Relaxed structures: In0.75Al0.1875Ga0.0625As0.75Sb0.25/GaSb on GaSb(001)

Each layer is strained to the substrate's lattice, and an alloy is one quasirandom cell.

Bulk In0.75Al0.1875Ga0.0625As0.75Sb0.25, strained in its (001) plane (3 Al, 12 As, 1 Ga, 12 In and 4 Sb atoms), relaxed in r2SCAN+rVV10:
32
Lattice="8.6394 0 0 0 8.6394 0 0 0 12.1287" pbc="T T T"
In 0.027 4.344 0.593
Al 4.3 4.326 0.636
In 0.034 8.612 0.788
Al 4.296 8.615 0.807
Sb 6.409 4.334 2.196
As 2.252 8.53 2.24
As 6.395 8.619 2.158
Sb 2.239 4.428 2.286
In 2.125 2.038 3.738
In 6.52 2.051 3.763
Ga 2.2 6.616 3.814
In 6.438 6.587 3.838
As 0.114 6.54 5.197
As 0.018 2.109 5.29
As 4.206 6.646 5.323
Sb 4.308 2.051 5.425
In 0.113 4.347 6.709
In 4.212 4.461 6.8
In 0.021 8.615 6.849
Al 4.297 8.536 6.923
As 2.256 8.616 8.304
As 6.38 8.596 8.274
As 2.148 4.331 8.396
Sb 6.495 4.334 8.357
In 6.411 2.026 9.928
In 2.214 2.115 9.86
In 2.205 6.514 9.883
In 6.426 6.588 9.956
As 0.019 2.092 11.336
As 0.015 6.548 11.317
As 4.282 2.105 11.546
As 4.297 6.518 11.529

A superlattice of the two layers (5 Al, 17 As, 26 Ga, 17 In and 31 Sb atoms), relaxed in r2SCAN:
96
Lattice="8.6394 0 0 0 8.6394 0 0 0 36.5304" pbc="T T T"
Al 4.295 4.343 0.63
In 0.038 4.373 0.632
In 0.011 8.583 0.753
Al 4.312 8.608 0.808
Sb 6.401 4.347 2.2
As 2.24 8.517 2.216
As 6.401 8.613 2.167
Sb 2.252 4.445 2.302
In 2.126 2.033 3.724
In 6.523 2.058 3.763
Ga 2.2 6.627 3.829
In 6.439 6.589 3.857
As 0.114 6.541 5.208
As 0.023 2.111 5.285
As 4.206 6.65 5.335
Sb 4.306 2.042 5.418
In 0.112 4.344 6.717
In 4.21 4.453 6.798
Al 4.296 8.537 6.931
In 0.018 8.62 6.851
As 2.256 8.618 8.302
As 6.377 8.601 8.276
As 2.151 4.329 8.399
Sb 6.49 4.336 8.366
In 6.407 2.024 9.937
In 2.215 2.111 9.86
In 2.204 6.516 9.88
In 6.423 6.597 9.964
As 0.022 2.073 11.333
As 0.018 6.556 11.314
As 4.291 6.522 11.535
As 4.276 2.097 11.554
In 0.024 4.336 12.689
Al 4.296 4.322 12.756
In 0.046 8.606 12.936
Al 4.285 8.613 12.958
Sb 6.417 4.328 14.294
As 6.393 8.615 14.291
Sb 2.223 4.423 14.386
As 2.254 8.527 14.426
In 2.107 2.073 15.888
In 6.537 2.058 15.877
In 6.457 6.569 15.947
Ga 2.188 6.567 15.962
As 0.096 6.522 17.366
As 4.228 6.516 17.431
As 0.002 2.127 17.458
Sb 4.323 2.139 17.539
Ga 0.023 4.347 18.712
Ga 4.302 4.454 18.835
Ga 0.025 8.619 18.777
Ga 4.298 8.516 18.906
Sb 2.133 4.349 20.329
Sb 6.51 4.374 20.286
Sb 6.511 8.597 20.332
Sb 2.13 8.62 20.38
Ga 2.153 2.176 21.847
Ga 6.488 2.175 21.791
Ga 2.124 6.471 21.897
Ga 6.519 6.473 21.885
Sb 4.333 2.171 23.349
Sb 8.627 2.169 23.365
Sb 4.324 6.473 23.372
Sb 8.638 6.475 23.44
Ga 4.324 0.006 24.887
Ga 8.636 0.018 24.916
Ga 4.325 4.317 24.902
Ga 8.636 4.305 24.925
Sb 2.164 0.008 26.429
Sb 6.477 0.006 26.436
Sb 2.162 4.314 26.431
Sb 6.479 4.316 26.437
Ga 2.158 2.163 27.96
Ga 6.483 2.164 27.963
Ga 2.156 6.478 27.956
Ga 6.485 6.477 27.959
Sb 0.001 2.166 29.497
Sb 4.32 2.17 29.467
Sb 4.322 6.471 29.474
Sb 8.639 6.473 29.504
Ga 4.323 0.008 30.967
Ga 8.637 0.005 31.023
Ga 4.321 4.313 31.008
Ga 8.638 4.315 31.054
Sb 2.189 0.01 32.507
Sb 6.451 0.017 32.522
Sb 2.187 4.31 32.559
Sb 6.452 4.303 32.567
Ga 2.213 6.505 34.038
Ga 6.425 6.5 34.038
Ga 2.198 2.134 34.078
Ga 6.438 2.138 34.114
Sb -0.001 6.514 35.441
Sb 0.017 2.128 35.55
Sb 4.296 2.113 35.71
Sb 4.32 6.522 35.651
